Relaxed structures: In0.5Al0.125Ga0.375As/Al0.0625Ga0.9375As0.1875Sb0.8125 on In0.375Al0.625As(001)

Each layer is strained to the substrate's lattice, and an alloy is one quasirandom cell.

Bulk Al0.0625Ga0.9375As0.1875Sb0.8125, strained in its (001) plane (Al0.0625Ga0.9375As0.1875Sb0.8125), relaxed in r2SCAN+rVV10:
{"group": "Pm", "cell": {"a": 8.235, "b": 8.235, "c": 12.409, "beta": 90.0}, "sites": [["Al", "1b", 0.0154, 0.5, 0.068], ["As", "1a", 0.2496, 0, 0.1872], ["As", "1a", 0.25, 0, 0.6869], ["As", "1b", 0.2511, 0.5, 0.1881], ["Ga", "1a", 0.0115, 0, 0.0682], ["Ga", "1a", 0.0127, 0, 0.5672], ["Ga", "1a", 0.4872, 0, 0.5674], ["Ga", "1a", 0.4881, 0, 0.0689], ["Ga", "1b", 0.0015, 0.5, 0.56], ["Ga", "1b", 0.4866, 0.5, 0.067], ["Ga", "1b", 0.4984, 0.5, 0.56], ["Ga", "2c", 0.2502, 0.2381, 0.8055], ["Ga", "2c", 0.2503, 0.2495, 0.3002], ["Ga", "2c", 0.7495, 0.248, 0.315], ["Ga", "2c", 0.7498, 0.2496, 0.8166], ["Sb", "1a", 0.7498, 0, 0.6878], ["Sb", "1a", 0.7499, 0, 0.1873], ["Sb", "1b", 0.25, 0.5, 0.6872], ["Sb", "1b", 0.7493, 0.5, 0.188], ["Sb", "1b", 0.7499, 0.5, 0.6876], ["Sb", "2c", 0.0062, 0.2475, 0.4354], ["Sb", "2c", 0.0065, 0.2481, 0.9388], ["Sb", "2c", 0.4935, 0.2472, 0.4357], ["Sb", "2c", 0.4936, 0.2479, 0.9394]]}

A superlattice of the two layers (5 Al, 29 As, 29 Ga, 14 In and 19 Sb atoms), relaxed in r2SCAN:
96
Lattice="8.235 0 0 0 8.235 0 0 0 36.3616" pbc="T T T"
Al 4.114 4.14 0.724
In 8.226 4.135 0.734
In 4.112 8.214 0.75
In 8.228 8.211 0.761
As 2.166 4.12 2.173
As 6.061 4.205 2.22
As 2.055 0.006 2.32
As 6.167 8.137 2.357
In 2.099 2.109 3.824
In 6.136 2.095 3.789
In 2.092 6.135 3.817
Ga 6.134 6.13 3.763
As 8.115 6.068 5.209
As 8.226 2.172 5.334
As 4.234 6.175 5.324
As 4.127 2.06 5.452
Ga 4.152 4.155 6.742
Ga 8.189 4.16 6.734
Al 4.154 8.201 6.747
In 8.193 8.201 6.737
As 2.055 4.219 8.051
As 6.17 4.124 8.159
As 2.164 8.127 8.154
As 6.065 0.004 8.262
In 2.096 2.09 9.587
Ga 6.139 2.097 9.58
Ga 2.097 6.137 9.567
Ga 6.145 6.147 9.57
As 8.232 6.167 10.866
As 8.12 2.059 10.983
As 4.129 6.059 10.991
As 4.238 2.173 11.11
Al 4.17 4.157 12.543
In 8.179 4.156 12.516
In 4.172 8.194 12.508
In 8.171 8.189 12.503
As 2.151 4.123 13.903
As 2.052 0.003 13.983
As 6.082 4.238 14.095
As 6.174 8.12 14.179
In 2.079 2.084 15.512
In 2.075 6.159 15.517
In 6.162 2.082 15.595
Ga 6.159 6.158 15.639
As 0.041 2.072 17.125
As 4.163 6.177 17.087
As 8.188 6.16 17.052
As 4.082 2.059 17.16
Al 0.082 8.218 18.431
Ga 0.075 4.133 18.465
Ga 4.044 4.135 18.475
Ga 4.06 8.219 18.49
As 2.057 4.137 19.911
As 2.052 8.214 19.901
Sb 6.179 4.118 19.963
Sb 6.194 8.233 19.998
Ga 2.056 2.056 21.285
Ga 2.056 6.178 21.317
Ga 6.176 2.08 21.539
Ga 6.176 6.153 21.541
Sb 0.069 2.082 22.996
Sb 4.047 2.082 22.993
Sb 0.062 6.153 23.008
Sb 4.054 6.152 23.004
Ga 0.02 0.002 24.536
Ga 4.099 0.002 24.534
Ga 0.112 4.115 24.629
Ga 4.006 4.115 24.629
Sb 2.059 -0.001 26.112
Sb 6.178 0.001 26.106
As 2.059 4.117 26.109
Sb 6.177 4.116 26.112
Ga 2.059 2.157 27.568
Ga 2.058 6.077 27.571
Ga 6.18 2.059 27.704
Ga 6.18 6.175 27.705
Sb 0.057 2.069 29.219
Sb 4.066 2.081 29.209
Sb 0.058 6.165 29.225
Sb 4.065 6.153 29.215
Al 0.14 0.004 30.828
Ga 3.998 0.003 30.77
Ga 0.098 4.113 30.818
Ga 4.025 4.113 30.819
As 2.091 0.01 32.309
Sb 6.152 0.004 32.255
As 2.065 4.108 32.284
Sb 6.176 4.115 32.284
Ga 2.085 2.07 33.716
Ga 2.084 6.165 33.671
Ga 6.15 2.055 33.843
Ga 6.151 6.182 33.833
Sb 0.022 2.045 35.315
Sb 0.041 6.185 35.275
Sb 4.095 2.133 35.402
Sb 4.073 6.101 35.358
